Relaxed structures: P42/mnm RuO2(110) on Pm-3m YbHg(110)

3 cells of RuO2(110) on 3 of YbHg(110), with [1-10] along [1-11]; the film is strained by −0.3% and −4.5% in the plane and +2.1% along its normal. The learned potential PET-MAD placed the film on the substrate, for up to three pairs of terminations. DFT then relaxed up to 6 Å on each side of the interface, with the rest of the substrate held and the rest of the film rigid, and the same atoms of each slab alone.

The interface (15 Hg, 48 O, 24 Ru and 15 Yb atoms), relaxed in r2SCAN+rVV10:
102
Lattice="3.6372 5.1437 0 -7.2743 5.1437 0 0 0 38.4" pbc="T T F"
Yb 0 0.004 6.878
Yb -3.637 5.147 6.878
Yb 0 5.147 6.878
Hg -1.822 2.576 7.079
Hg 1.815 2.576 7.079
Hg -1.822 7.719 7.079
Hg -5.453 5.148 9.554
Hg -1.816 5.148 9.554
Hg 1.821 5.148 9.554
Yb -3.639 2.573 9.693
Yb -0.001 2.573 9.693
Yb -3.639 7.716 9.693
Yb 0 0 12.338
Hg -1.819 2.572 12.338
Hg 1.819 2.572 12.338
Yb -3.637 5.144 12.338
Yb 0 5.144 12.338
Hg -1.819 7.716 12.338
Yb -3.639 2.576 14.947
Yb 0.047 2.561 14.884
Hg -1.825 5.147 14.891
Yb -3.684 7.742 14.89
Hg -5.379 5.133 15.021
Hg 1.747 5.172 15.03
Hg -1.214 3.231 17.479
Hg -2.38 7.134 17.477
Yb 0.019 0.038 17.558
Hg 1.835 2.609 17.576
Yb -3.952 4.586 18.103
Yb 0.354 5.777 18.113
O -3.616 2.612 19.019
O -5.972 4.366 19.014
O 2.377 5.998 19.018
O -3.76 5.048 20.288
O 0.168 5.322 20.298
O -1.252 3.319 20.375
Ru 0.713 3.399 20.368
Ru -1.797 5.185 20.393
Ru -4.307 6.971 20.364
O -2.341 7.05 20.374
Ru 0.022 0.04 20.538
O 1.066 1.524 20.469
Ru -2.367 1.796 20.527
O 2.614 3.7 20.473
Ru -1.227 8.573 20.525
O -1.193 0.912 21.774
O -3.614 2.616 21.753
O -6.034 4.316 21.773
O 0.639 3.474 22.379
O -1.795 5.186 22.369
O -4.229 6.897 22.377
Ru -0.582 4.33 23.647
Ru -3.008 6.043 23.647
Ru -1.188 0.901 23.701
O 0.746 1.065 23.677
Ru -3.613 2.615 23.687
Ru 1.843 2.614 23.652
O -1.678 2.78 23.668
O 2.939 4.165 23.677
Ru -6.038 4.329 23.701
O -4.103 4.493 23.674
O 0.514 5.88 23.675
O -1.911 7.592 23.668
O 0.63 3.472 24.959
O -1.794 5.187 24.959
O -4.219 6.902 24.959
O -1.189 0.9 25.609
O -3.613 2.615 25.609
O -6.038 4.329 25.609
Ru 0.024 0.043 26.873
O 1.126 1.601 26.898
Ru -2.401 1.757 26.873
O -1.299 3.316 26.898
Ru -4.826 3.472 26.873
Ru 0.63 3.472 26.924
O 2.559 3.628 26.899
O -3.724 5.031 26.898
Ru -1.795 5.187 26.924
O 0.134 5.343 26.899
Ru -4.22 6.901 26.924
O -2.29 7.057 26.899
O -1.187 0.904 28.14
O -3.612 2.618 28.14
O -6.036 4.333 28.14
O 0.629 3.473 28.874
O -1.796 5.187 28.874
O -4.221 6.902 28.874
Ru -1.19 0.902 30.009
Ru -3.615 2.617 30.009
Ru -6.039 4.332 30.009
O 0.734 1.05 30.174
Ru 1.838 2.619 30.207
O -1.691 2.764 30.174
O 2.949 4.185 30.169
Ru -0.586 4.334 30.207
O -4.115 4.479 30.174
O 0.524 5.9 30.169
Ru -3.011 6.048 30.207
O -1.901 7.614 30.169
O 0.628 3.48 31.366
O -1.797 5.194 31.366
O -4.222 6.909 31.366

The strained slab of P42/mnm RuO2(110) alone (48 O and 24 Ru atoms), relaxed in r2SCAN+rVV10:
72
Lattice="3.6372 5.1437 0 -7.2743 5.1437 0 0 0 25.6" pbc="T T F"
O -6.039 4.34 6.577
O -1.151 0.884 6.892
O -3.653 2.653 6.892
Ru -4.931 3.557 7.935
Ru -7.147 5.124 7.935
Ru -2.402 1.768 8.013
O -3.735 5.061 8.032
O -6.128 6.752 8.032
O -2.313 7.072 8.032
O -4.705 8.764 8.032
O -1.283 3.35 8.063
O 0.117 5.331 8.063
Ru 0.642 3.474 8.198
Ru -1.809 5.207 8.198
Ru -4.221 6.912 8.251
O -1.17 0.897 9.294
O -3.634 2.639 9.294
O -6.039 4.34 9.374
O 0.634 3.479 10.058
O -1.8 5.201 10.058
O -4.22 6.912 10.085
Ru -1.185 0.909 11.247
Ru -3.618 2.628 11.247
O 0.741 1.077 11.302
Ru 1.839 2.628 11.348
O -1.684 2.783 11.263
O 2.935 4.179 11.302
Ru -6.039 4.34 11.301
Ru -0.583 4.34 11.332
O -4.101 4.501 11.302
O 0.518 5.898 11.263
Ru -3.005 6.053 11.348
O -1.908 7.603 11.302
O 0.629 3.483 12.594
O -1.795 5.197 12.594
O -4.22 6.912 12.594
O -1.19 0.911 13.244
O -3.614 2.625 13.244
O -6.039 4.34 13.244
Ru 0.023 0.053 14.508
O 1.125 1.612 14.533
Ru -2.402 1.768 14.508
O -1.3 3.326 14.533
Ru -4.827 3.483 14.508
O 2.558 3.639 14.534
O -3.725 5.041 14.533
O 0.133 5.353 14.534
O -2.292 7.068 14.534
Ru 0.629 3.483 14.559
Ru -1.796 5.197 14.559
Ru -4.221 6.912 14.559
O -1.188 0.914 15.775
O -3.613 2.629 15.775
O -6.038 4.343 15.775
O 0.628 3.483 16.509
O -1.797 5.198 16.509
O -4.222 6.912 16.509
Ru -1.191 0.913 17.643
Ru -3.616 2.627 17.643
Ru -6.04 4.342 17.643
O 0.733 1.06 17.809
Ru 1.837 2.63 17.841
O -1.692 2.775 17.809
O 2.948 4.196 17.804
Ru -0.587 4.344 17.841
O -4.117 4.489 17.809
O 0.523 5.91 17.804
Ru -3.012 6.059 17.841
O -1.902 7.625 17.804
O 0.626 3.49 19.001
O -1.798 5.205 19.001
O -4.223 6.92 19.001
